Relaxed structures from a DFT study of these cases:
- N on O's site near the interface of amorphous Al2O3 on amorphous InGaZnO4
- N on O's site with added H near the interface of amorphous Al2O3 on amorphous InGaZnO4

They can include metastable forms and reference structures, such as a clean host or a free molecule. Learned potentials proposed many of the starting structures, and made any amorphous part.

A periodic cell (Al52Ga20HIn20NO157Zn20, charge +2), relaxed in r2SCAN:
271
Lattice="11 0 0 0 11 0 0 0 25.6374" pbc="T T T"
Ga 8.294 3.704 0.319
O 7.575 9.448 0.274
O 0.268 9.9 0.281
In 2.578 3.93 0.492
Zn 6.902 0.216 0.627
Zn 3.525 0.513 0.645
O 5.699 7.186 0.705
Ga 5.701 5.281 1.048
O 8.978 5.288 1.083
In 10.946 6.111 1.106
In 3.555 7.473 1.115
In 9.416 9.054 1.092
O 5.867 3.173 1.176
O 1.379 7.697 1.159
O 3.854 5.346 1.355
O 3.096 2.175 1.62
O 9.082 2.62 1.625
O 3.354 9.802 1.594
Zn 10.991 2.877 1.667
O 0.413 0.946 1.789
Zn 1.481 9.623 1.852
O 0.922 4.483 2.191
O 5.88 0.203 2.381
Ga 5.835 2.046 2.56
O 9.733 7.485 2.557
O 8.865 10.48 2.616
O 6.432 5.505 2.827
Zn 8.521 5.742 2.941
O 4.293 7.703 3.123
Ga 10.431 0.252 3.165
Ga 2.893 2.005 3.412
In 4.34 9.865 3.449
Zn 8.874 2.798 3.523
O 0.51 9.701 3.583
O 7.171 2.02 3.843
O 1.21 6.727 3.844
O 4.644 2.643 3.877
Zn 4.997 4.65 3.91
Ga 1.404 4.863 3.958
Ga 10.859 7.94 3.954
In 6.117 7.281 4.111
O 3.029 0.364 4.183
In 7.437 10.874 4.225
O 1.675 2.971 4.33
O 9.359 4.479 4.268
Zn 3.017 7.107 4.541
O 10.117 1.399 4.576
O 3.249 5.138 4.594
O 6.018 9.357 4.621
O 7.976 6.878 4.926
Zn 1.77 10.218 5.063
O 3.113 8.863 5.3
Ga 5.807 2.399 5.477
O 6.191 4.219 5.478
Zn 0.153 2.856 5.619
O 8.772 10.036 5.652
O 10.636 8.019 5.784
O 0.844 4.774 5.882
In 8.218 4.945 5.912
O 5.151 6.761 5.959
O 6.812 0.985 6.063
In 2.821 3.987 6.36
O 4.241 2.34 6.587
In 8.566 8.164 6.587
In 9.822 0.491 6.651
In 4.639 8.571 6.747
Zn 0.155 6.272 6.769
O 0.858 10.613 6.76
Zn 2.857 0.921 7.071
O 9.809 2.574 7.119
O 1.562 2.427 7.162
Zn 5.63 5.359 7.265
O 9.28 6.234 7.348
Ga 0.489 8.877 7.283
O 4.348 10.571 7.343
O 1.567 7.455 7.598
O 6.819 8.797 7.664
O 7.391 4.352 7.765
In 6.562 10.931 7.796
O 4.009 4.51 8.033
O 8.581 0.415 8.409
O 10.021 8.871 8.411
Ga 4.453 2.722 8.535
In 8.118 2.57 8.558
O 6.097 1.893 8.737
In 0.265 3.02 8.755
O 4.219 8.364 8.863
Zn 8.39 5.534 9.012
O 3.378 1.168 9.13
O 6.017 6.142 9.144
Ga 4.074 10.245 9.213
Zn 2.348 7.348 9.298
O 0.112 1.113 9.649
O 9.471 3.871 9.646
In 6.341 8.164 9.678
O 5.839 10.382 9.881
O 1.615 3.987 9.988
Ga 9.993 7.944 10.032
Zn 1.806 0.601 10.152
Ga 4.793 5.319 10.223
O 8.3 7.123 10.201
In 9.441 0.197 10.442
O 4.554 3.459 10.381
O 0.489 6.965 10.358
O 2.643 9.858 10.453
Zn 6.065 1.348 10.646
O 3.273 6.38 10.611
O 7.982 1.7 10.675
Ga 2.871 3.316 11.148
O 9.785 9.355 11.271
In 1.031 5.408 11.631
In 9.177 3.051 11.701
N 3.298 9.363 11.708
O 2.376 1.597 11.836
O 5.463 5.942 11.918
Ga 4.196 7.507 11.852
Zn 7.523 6.382 11.985
O 5.896 8.477 11.966
H 3.235 1.251 12.2
O 5.039 1.23 12.269
O 0.033 3.583 12.299
O 8.145 4.658 12.441
Zn 4.988 10.278 12.39
O 10.072 1.018 12.497
O 2.746 4.431 12.559
Ga 0.823 1.302 13.006
Ga 9.772 8.962 13.095
O 8.279 7.809 13.225
Ga 2.208 9.092 13.275
Zn 4.354 5.014 13.395
O 3.325 7.396 13.441
O 0.495 8.28 13.441
O 0.306 5.659 13.614
Ga 5.871 2.057 13.688
O 7.731 2.186 13.7
Ga 6.662 8.462 13.8
O 1.504 10.799 13.809
O 5.837 3.869 13.943
O 6.198 10.226 14.05
Al 0.021 4.001 14.127
Al 7.701 4.095 14.055
O 0.869 2.449 14.363
O 9.481 10.014 14.569
Al 0.534 6.986 14.674
In 9.226 1.126 14.805
O 9.367 3.721 14.842
O 7.435 5.614 15.028
O 3.039 9.249 15.041
O 5.694 7.641 15.222
O 4.111 5.72 15.321
Al 3.619 7.536 15.286
O 5.276 1.485 15.369
O 1.948 6.765 15.636
Al 1.895 10.478 15.579
O 10.147 7.286 15.686
Al 6.126 10.955 15.671
O 3.035 3.412 15.797
Al 5.802 5.731 15.831
O 0.634 4.283 15.988
Al 1.373 2.526 16.093
Al 2.434 5.066 16.05
Al 8.565 6.541 16.104
Al 9.781 9.043 16.082
O 7.772 0.33 16.216
O 2.229 1.009 16.286
O 8.116 8.329 16.312
O 0.441 9.715 16.334
Al 4.554 2.79 16.418
O 10.488 1.875 16.491
Al 9.748 3.56 16.684
O 5.715 4.132 16.758
O 5.47 9.777 16.788
Al 6.469 8.265 16.936
O 8.025 2.803 17.247
O 8.886 5.139 17.178
O 6.661 6.432 17.342
O 3.911 7.678 17.269
Al 7.243 4.321 17.631
O 2.704 10.184 17.697
Al 7.852 1.148 17.791
O 2.471 5.229 17.82
O 4.263 1.963 17.929
Al 4.149 9.318 17.862
O 1.507 2.6 18.035
Al 0.964 9.606 18.046
Al 2.607 1.059 18.138
Al 2.701 6.885 18.335
O 10.288 3.525 18.49
O 1.34 7.965 18.525
O 10.147 9.114 18.504
O 6.437 0.534 18.648
Al 10.848 1.795 18.641
Al 1.134 4.316 18.657
O 6.704 8.519 18.711
O 0.84 0.218 18.817
O 9.284 0.818 18.759
O 0.095 5.757 18.885
Al 9.431 5.064 19.209
Al 7.176 6.808 19.152
O 7.436 4.763 19.328
O 8.918 6.855 19.297
Al 10.675 7.456 19.253
Al 5.083 1.532 19.477
O 4.517 9.35 19.644
Al 9.449 10.299 19.647
Al 6.346 9.979 19.805
O 3.305 0.907 19.885
O 3.424 6.742 19.942
O 1.864 4.24 20.344
O 0.422 1.924 20.433
O 5.922 6.402 20.351
O 5.97 2.813 20.454
O 7.965 10.173 20.509
Al 0.948 0.202 20.707
Al 6.133 4.635 20.796
Al 4.811 7.771 20.752
O 5.536 0.365 20.885
O 9.742 4.729 20.935
O 2.05 9.762 20.855
Al 3.73 10.495 20.945
O 0.088 7.492 20.986
Al 2.925 5.479 21.068
O 10.424 10.359 21.072
Al 1.276 2.993 21.478
O 6.169 8.788 21.467
O 4.36 4.586 21.649
Al 6.584 1.664 21.818
Al 0.024 5.797 21.804
Al 1.644 8.175 21.777
O 3.587 8.209 22.032
Al 7.574 9.61 22.138
O 8.255 2.336 22.25
O 1.787 6.273 22.159
O 7.178 4.853 22.305
Al 8.869 4.188 22.392
O 0.97 0.484 22.521
O 2.672 2.462 22.512
O 0.385 3.95 22.632
O 3.84 10.925 22.763
Al 4.129 3.371 22.922
Al 10.592 10.238 22.866
O 6.972 0.097 23.01
O 9.043 9.071 22.994
O 5.597 2.395 23.13
O 9.769 5.939 23.095
Al 2.44 0.851 23.304
O 0.756 8.864 23.287
Al 6.578 5.747 23.719
O 5.019 6.425 23.665
Al 4.131 7.891 23.659
Al 5.33 10.811 23.728
Al 9.264 7.46 23.771
Al 8.697 1.704 23.866
O 9.989 0.512 24.201
O 9.301 3.522 24.219
O 7.572 7.153 24.22
Al 0.091 3.899 24.333
O 5.354 9.113 24.266
O 4.059 3.468 24.694
O 2.819 8.034 24.799
O 2.113 0.511 24.962
Al 5.707 2.627 25.018
Al 1.04 8.396 25.022
O 6.689 4.586 25.106
O 5.186 0.788 25.228
O 7.497 1.924 25.181
O 1.011 5.116 25.196
O 10.264 7.656 25.237
Al 6.545 8.206 25.223
O 0.565 2.557 25.378
Al 0.418 0.727 25.527

A periodic cell (Al52Ga20HIn20NO157Zn20, charge +2), relaxed in r2SCAN:
271
Lattice="11 0 0 0 11 0 0 0 25.6374" pbc="T T T"
Ga 8.302 3.708 0.327
O 7.585 9.456 0.274
O 0.273 9.904 0.281
In 2.582 3.931 0.502
Zn 6.91 0.221 0.642
Zn 3.533 0.515 0.651
O 5.71 7.185 0.706
Ga 5.705 5.279 1.059
O 8.986 5.292 1.086
In 10.954 6.116 1.109
In 3.563 7.477 1.114
In 9.424 9.059 1.099
O 5.872 3.175 1.183
O 1.387 7.701 1.156
O 3.858 5.352 1.353
O 3.099 2.173 1.626
O 9.088 2.625 1.633
O 3.356 9.806 1.601
Zn 10.996 2.875 1.677
O 0.413 0.945 1.794
Zn 1.484 9.624 1.855
O 0.929 4.484 2.183
O 5.876 0.204 2.385
Ga 5.838 2.048 2.568
O 9.733 7.487 2.555
O 8.864 10.482 2.622
O 6.438 5.497 2.837
Zn 8.533 5.736 2.948
O 4.31 7.702 3.116
Ga 10.43 0.256 3.174
Ga 2.892 2.006 3.42
Zn 8.876 2.795 3.535
In 4.345 9.867 3.455
O 0.505 9.698 3.577
O 7.174 2.018 3.846
O 1.202 6.722 3.825
O 4.644 2.647 3.881
Zn 5.009 4.652 3.942
Ga 1.401 4.859 3.956
Ga 10.853 7.938 3.959
In 6.132 7.276 4.107
O 3.031 0.368 4.202
In 7.446 10.876 4.244
O 1.659 2.971 4.315
O 9.36 4.477 4.28
Zn 3.01 7.101 4.504
O 10.113 1.396 4.586
O 3.248 5.137 4.597
O 6.024 9.348 4.626
O 7.99 6.881 4.928
Zn 1.764 10.2 5.053
O 3.112 8.848 5.269
Ga 5.792 2.393 5.485
O 6.2 4.205 5.501
Zn 0.138 2.864 5.612
O 8.783 10.049 5.675
O 10.639 8.021 5.787
O 0.84 4.786 5.875
In 8.216 4.949 5.926
O 5.182 6.732 5.961
O 6.777 0.968 6.054
In 2.808 4.008 6.375
O 4.219 2.354 6.582
In 8.569 8.171 6.595
In 9.839 0.494 6.7
In 4.65 8.554 6.701
Zn 0.163 6.278 6.783
O 0.869 10.605 6.752
Zn 2.835 0.922 7.011
O 1.542 2.438 7.135
O 9.784 2.591 7.11
Zn 5.625 5.354 7.313
Ga 0.481 8.88 7.296
O 4.351 10.559 7.273
O 9.287 6.238 7.356
O 1.555 7.461 7.618
O 6.81 8.79 7.666
O 7.389 4.386 7.797
In 6.536 10.927 7.798
O 3.989 4.502 8.068
O 8.528 0.413 8.406
O 10.002 8.871 8.416
In 8.115 2.579 8.549
Ga 4.409 2.698 8.539
O 6.082 1.901 8.713
In 0.272 3.009 8.756
O 4.207 8.336 8.806
Zn 8.437 5.527 9.03
O 3.343 1.127 9.063
Ga 4.011 10.231 9.116
O 5.923 6.108 9.217
Zn 2.308 7.461 9.35
O 0.044 1.025 9.444
O 9.488 3.875 9.649
In 6.274 8.135 9.647
O 5.737 10.365 9.894
O 1.653 3.904 10.005
Ga 9.951 7.935 10.039
Zn 1.737 0.577 10.084
Ga 4.658 5.265 10.235
O 8.247 7.113 10.205
O 2.479 9.725 10.206
In 9.436 0.2 10.43
O 4.514 3.394 10.401
O 0.447 6.962 10.38
Zn 6.059 1.474 10.623
O 7.995 1.727 10.659
O 3.163 6.365 10.661
Ga 2.841 3.081 11.223
O 9.705 9.345 11.273
N 3.156 9.319 11.487
In 1.092 5.345 11.565
O 2.231 1.44 11.719
In 9.172 3.056 11.707
Ga 4.128 7.473 11.885
O 5.365 5.938 11.965
Zn 7.456 6.365 11.984
O 5.76 8.515 11.994
Zn 4.866 10.333 12.048
O 5.195 1.191 12.265
O 0.006 3.601 12.31
O 8.113 4.658 12.449
O 10.116 0.955 12.473
O 2.767 4.315 12.56
Ga 0.893 1.268 12.939
Ga 2.015 9.111 12.981
Ga 9.664 8.966 13.099
O 8.166 7.835 13.226
Zn 4.392 4.809 13.375
O 0.405 8.269 13.372
O 3.256 7.713 13.493
O 0.459 5.641 13.597
Ga 5.963 1.942 13.722
O 7.825 2.168 13.739
Ga 6.551 8.518 13.783
O 1.571 10.71 13.827
O 5.88 3.77 13.969
Al 0.048 3.997 14.114
Al 7.717 4.081 14.074
O 6.089 10.236 14.161
O 0.765 2.347 14.375
Al 0.56 6.995 14.63
O 9.512 9.995 14.613
In 9.336 1.115 14.801
O 9.39 3.806 14.864
H 4.07 9.838 14.881
O 7.409 5.613 15.032
O 4.099 5.726 15.236
O 5.66 7.649 15.249
Al 3.651 7.533 15.317
O 3.308 9.404 15.299
O 5.339 1.475 15.435
O 1.968 6.844 15.635
O 10.165 7.277 15.637
Al 1.892 10.505 15.579
O 3.051 3.411 15.775
Al 5.782 5.748 15.832
Al 6.215 10.968 15.768
O 0.688 4.293 15.938
Al 2.434 5.079 16.015
Al 1.38 2.536 16.087
Al 8.59 6.53 16.053
Al 9.81 9.021 16.135
O 7.863 0.34 16.258
O 2.231 1.014 16.297
O 8.14 8.293 16.337
O 0.519 9.658 16.325
Al 4.569 2.794 16.419
O 10.489 1.904 16.53
Al 9.718 3.577 16.696
O 5.691 4.161 16.764
O 5.526 9.774 16.855
Al 6.501 8.25 16.975
O 8.889 5.176 17.185
O 8.011 2.85 17.257
O 3.916 7.675 17.29
O 6.628 6.422 17.37
Al 7.225 4.381 17.634
Al 7.879 1.194 17.814
O 2.473 5.246 17.791
O 2.732 10.214 17.775
O 4.265 1.984 17.941
Al 4.165 9.32 17.882
O 1.52 2.62 18.034
Al 1.003 9.622 18.064
Al 2.621 1.082 18.162
Al 2.705 6.886 18.352
O 10.149 9.135 18.45
O 10.298 3.554 18.486
O 1.352 7.98 18.546
O 6.454 0.564 18.645
Al 10.858 1.822 18.643
Al 1.149 4.333 18.657
O 6.734 8.515 18.743
O 0.835 0.236 18.814
O 9.295 0.859 18.792
O 0.111 5.776 18.88
Al 9.444 5.082 19.216
Al 7.193 6.807 19.184
O 7.448 4.789 19.34
O 8.936 6.873 19.321
Al 10.685 7.469 19.258
Al 5.098 1.551 19.484
Al 9.464 10.317 19.636
O 4.539 9.355 19.659
Al 6.362 9.989 19.813
O 3.314 0.935 19.908
O 3.438 6.745 19.951
O 1.879 4.255 20.343
O 0.439 1.941 20.433
O 5.932 6.411 20.379
O 5.986 2.828 20.462
O 7.984 10.185 20.509
Al 0.961 0.217 20.708
Al 6.141 4.644 20.816
Al 4.827 7.783 20.768
O 5.553 0.378 20.883
O 9.759 4.738 20.937
O 2.066 9.777 20.852
O 0.103 7.506 20.987
Al 3.744 10.511 20.95
Al 2.939 5.488 21.083
O 10.444 10.355 21.059
Al 1.289 3.008 21.482
O 6.184 8.803 21.48
O 4.368 4.59 21.66
Al 6.598 1.675 21.826
Al 0.035 5.81 21.812
Al 1.658 8.188 21.782
O 3.596 8.22 22.038
Al 7.591 9.623 22.142
O 1.796 6.285 22.165
O 8.269 2.344 22.254
O 7.192 4.859 22.316
Al 8.885 4.199 22.399
O 0.979 0.493 22.518
O 2.678 2.471 22.52
O 0.395 3.962 22.636
O 3.853 10.937 22.765
Al 4.137 3.376 22.934
Al 10.603 10.245 22.864
O 6.983 0.107 23.012
O 9.058 9.08 22.993
O 5.607 2.403 23.136
O 9.775 5.951 23.094
Al 2.447 0.857 23.308
O 0.769 8.875 23.288
Al 6.587 5.754 23.73
O 5.029 6.432 23.661
Al 4.142 7.899 23.665
Al 5.342 10.818 23.735
Al 9.271 7.47 23.776
Al 8.709 1.713 23.871
O 10 0.519 24.198
O 9.313 3.53 24.223
O 7.581 7.162 24.224
Al 0.103 3.902 24.339
O 5.362 9.12 24.273
O 4.066 3.469 24.704
O 2.828 8.041 24.799
O 2.121 0.512 24.964
Al 5.717 2.632 25.026
Al 1.048 8.402 25.025
O 6.696 4.59 25.113
O 5.196 0.793 25.234
O 7.508 1.93 25.185
O 1.021 5.121 25.196
O 10.273 7.663 25.237
Al 6.555 8.212 25.23
O 0.574 2.559 25.383
Al 0.426 0.73 25.532

A periodic cell (Al52Ga20HIn20NO157Zn20, charge +4, net moment 2 μB), relaxed in r2SCAN:
271
Lattice="11 0 0 0 11 0 0 0 25.6374" pbc="T T T"
O 0.266 9.86 0.246
Ga 8.291 3.711 0.29
O 7.558 9.425 0.278
In 2.57 3.892 0.459
Zn 6.889 0.194 0.621
Zn 3.5 0.54 0.669
O 5.655 7.186 0.716
Ga 5.679 5.273 1.028
In 10.923 6.083 1.026
O 8.985 5.263 1.139
In 3.536 7.448 1.148
In 9.409 9.032 1.074
O 5.809 3.161 1.152
O 1.372 7.651 1.206
O 3.824 5.305 1.41
O 9.086 2.608 1.574
Zn 10.993 2.806 1.608
O 2.981 2.149 1.729
O 3.311 9.889 1.712
O 0.386 0.884 1.754
Zn 1.448 9.614 1.817
O 0.985 4.415 2.088
O 5.871 0.195 2.402
Ga 5.818 2.032 2.525
O 9.811 7.458 2.546
O 8.85 10.458 2.572
O 6.45 5.52 2.778
Zn 8.533 5.818 2.959
Ga 10.41 0.21 3.152
O 4.237 7.688 3.153
Zn 8.878 2.805 3.443
Ga 2.897 2.038 3.535
In 4.311 9.866 3.523
O 0.522 9.657 3.575
Ga 1.7 4.851 3.686
O 7.18 2.054 3.802
O 4.658 2.678 3.839
Zn 5.043 4.651 3.845
Ga 10.914 7.873 3.961
O 1.214 6.565 4.103
In 6.112 7.279 4.082
In 7.445 10.855 4.195
O 9.556 4.381 4.353
O 3.066 0.493 4.541
O 10.14 1.426 4.495
O 1.682 3.102 4.526
O 3.314 5.114 4.629
O 6.031 9.336 4.583
Zn 3.083 7.102 4.682
O 8.029 6.821 4.791
Zn 1.687 10.181 5.074
O 3.142 8.93 5.309
Ga 5.976 2.456 5.389
Zn 10.843 3.183 5.414
O 6.312 4.288 5.359
O 8.867 10.047 5.543
O 10.693 7.965 5.79
In 8.299 4.947 5.904
O 5.096 6.781 5.913
O 6.769 0.92 5.996
In 2.829 3.913 6.394
O 4.43 2.484 6.465
In 8.639 8.17 6.463
In 9.863 0.535 6.609
Zn 3.381 0.807 6.609
O 0.805 10.607 6.732
O 0.856 4.423 6.834
In 4.63 8.583 6.801
Zn 0.22 6.238 6.885
O 9.851 2.608 7.034
Zn 5.718 5.324 7.116
O 9.273 6.236 7.324
Ga 0.491 8.899 7.32
O 6.845 8.717 7.433
O 1.607 7.485 7.588
O 4.413 10.525 7.593
O 7.405 4.279 7.683
In 6.578 10.885 7.78
O 2.553 2.111 8.041
O 4.074 4.605 7.959
O 8.572 0.428 8.301
O 9.989 8.851 8.391
In 8.1 2.529 8.546
Ga 4.362 2.681 8.512
O 6.01 1.834 8.743
In 0.256 3.282 8.664
O 4.355 8.198 8.89
Zn 8.375 5.461 9.005
O 6.065 5.986 9.142
O 0.062 1.229 9.284
Zn 2.106 7.359 9.397
In 6.534 7.995 9.399
Zn 1.888 0.9 9.547
O 9.417 3.881 9.638
Ga 4.467 5.293 9.711
Ga 4.328 9.867 9.683
O 6.25 10.104 9.825
O 3.835 0.622 10.02
O 1.534 4.202 10.014
Ga 9.942 7.974 10.034
N 1.928 9.523 10.013
O 8.302 7.071 10.188
In 9.569 0.238 10.319
O 4.359 3.499 10.289
O 0.39 6.947 10.398
Zn 6.148 1.15 10.613
O 8.021 1.68 10.598
O 3.267 6.401 10.567
H 3.629 0.805 10.964
Ga 2.715 3.327 11.182
O 9.672 9.387 11.218
O 1.534 9.618 11.188
O 2.114 1.637 11.491
O 4.315 9.234 11.54
In 9.146 3.022 11.703
In 0.921 5.43 11.72
Ga 4.169 7.415 11.849
Zn 7.56 6.434 12.049
O 5.592 6.368 12.213
O 5.283 1.173 12.321
O 10.117 0.951 12.355
O 10.985 3.602 12.364
O 8.216 4.714 12.454
O 2.735 4.493 12.585
Ga 0.879 1.342 12.81
Zn 5.123 10.336 12.813
O 8.203 7.985 13.127
Ga 9.735 9.121 13.053
Zn 4.437 4.979 13.278
O 3.062 7.525 13.284
Ga 2.065 9.103 13.277
O 0.367 8.333 13.519
Ga 6.009 2.101 13.696
O 7.867 2.244 13.686
O 0.173 5.701 13.681
O 1.62 10.844 13.711
O 5.918 3.919 13.929
Al 7.771 4.179 14.069
Al 10.969 3.999 14.171
O 6.34 10.168 14.239
O 0.595 2.266 14.38
Ga 7.074 8.494 14.428
O 9.429 10.043 14.625
In 9.369 1.173 14.809
Al 0.423 7.026 14.75
O 9.341 3.789 14.957
O 7.454 5.717 15.024
O 3.094 9.294 15.001
O 4.074 5.769 15.192
Al 3.572 7.571 15.237
O 5.625 7.641 15.306
O 5.364 1.528 15.37
Al 1.954 10.544 15.507
O 1.917 6.818 15.616
O 3.048 3.42 15.719
Al 6.191 0.023 15.812
Al 5.771 5.754 15.757
O 10.078 7.352 15.848
O 0.709 4.285 15.895
Al 2.437 5.083 15.973
Al 1.359 2.54 16.056
O 2.262 1.056 16.247
Al 8.511 6.55 16.236
O 7.945 8.392 16.184
Al 9.786 9.136 16.216
O 7.854 0.377 16.28
O 0.494 9.779 16.251
Al 4.555 2.817 16.379
O 10.47 1.905 16.596
O 5.682 4.197 16.72
Al 9.648 3.534 16.764
O 5.457 9.816 16.85
Al 6.311 8.224 17.027
O 8.865 5.136 17.245
O 7.959 2.851 17.331
O 3.93 7.713 17.291
O 6.709 6.428 17.352
Al 7.17 4.381 17.672
O 2.711 10.249 17.675
Al 7.863 1.191 17.849
O 2.478 5.256 17.759
O 4.287 2.005 17.902
Al 4.118 9.362 17.894
O 1.526 2.625 18.012
Al 0.992 9.668 17.962
Al 2.632 1.116 18.111
Al 2.679 6.905 18.312
O 10.063 9.17 18.294
O 10.306 3.555 18.51
O 1.321 8.027 18.471
O 6.43 0.548 18.647
Al 10.857 1.814 18.629
Al 1.155 4.337 18.628
O 6.689 8.507 18.745
O 0.817 0.221 18.798
O 9.279 0.872 18.82
O 0.115 5.789 18.832
Al 9.447 5.096 19.181
Al 7.18 6.811 19.216
O 8.932 6.903 19.242
Al 10.688 7.479 19.186
O 7.401 4.828 19.364
Al 5.089 1.567 19.464
Al 9.443 10.309 19.602
O 4.506 9.377 19.659
Al 6.336 9.996 19.817
O 3.32 0.946 19.855
O 3.385 6.772 19.93
O 1.862 4.255 20.321
O 0.439 1.917 20.418
O 5.894 6.433 20.393
O 5.964 2.843 20.451
O 7.971 10.157 20.491
Al 0.942 0.194 20.686
Al 6.111 4.659 20.822
Al 4.782 7.8 20.765
O 2.077 9.783 20.848
O 5.54 0.397 20.883
O 9.722 4.782 20.904
O 0.096 7.521 20.922
Al 3.736 10.551 20.933
O 10.439 10.303 21.018
Al 2.907 5.498 21.061
Al 1.266 3.007 21.452
O 6.143 8.825 21.479
O 4.337 4.603 21.659
Al 6.578 1.69 21.812
Al 10.998 5.836 21.769
Al 1.648 8.182 21.751
O 1.75 6.272 22.146
O 3.563 8.174 22.056
Al 7.568 9.626 22.132
O 8.254 2.346 22.243
O 7.177 4.857 22.314
Al 8.883 4.196 22.373
O 0.947 0.461 22.511
O 2.642 2.467 22.513
O 0.317 3.927 22.59
Al 10.584 10.214 22.832
O 3.836 10.941 22.75
Al 4.107 3.371 22.914
O 6.972 0.11 23.015
O 9.035 9.071 22.979
O 5.583 2.405 23.126
O 9.755 5.954 23.072
Al 2.418 0.843 23.292
O 0.749 8.841 23.266
Al 6.575 5.746 23.724
O 5.011 6.415 23.714
Al 4.114 7.879 23.682
Al 5.319 10.807 23.724
Al 9.245 7.463 23.756
Al 8.674 1.684 23.854
O 9.975 0.496 24.189
O 9.294 3.521 24.227
O 7.563 7.151 24.233
Al 0.088 3.865 24.297
O 5.332 9.113 24.271
O 4.045 3.45 24.693
O 2.811 8.036 24.84
O 2.118 0.489 24.957
Al 5.696 2.603 25.006
Al 1.032 8.378 24.999
O 6.695 4.595 25.12
O 1.006 5.094 25.147
O 5.164 0.778 25.237
O 7.478 1.917 25.175
O 10.258 7.635 25.222
Al 6.516 8.195 25.224
O 0.587 2.529 25.343
Al 0.407 0.689 25.486
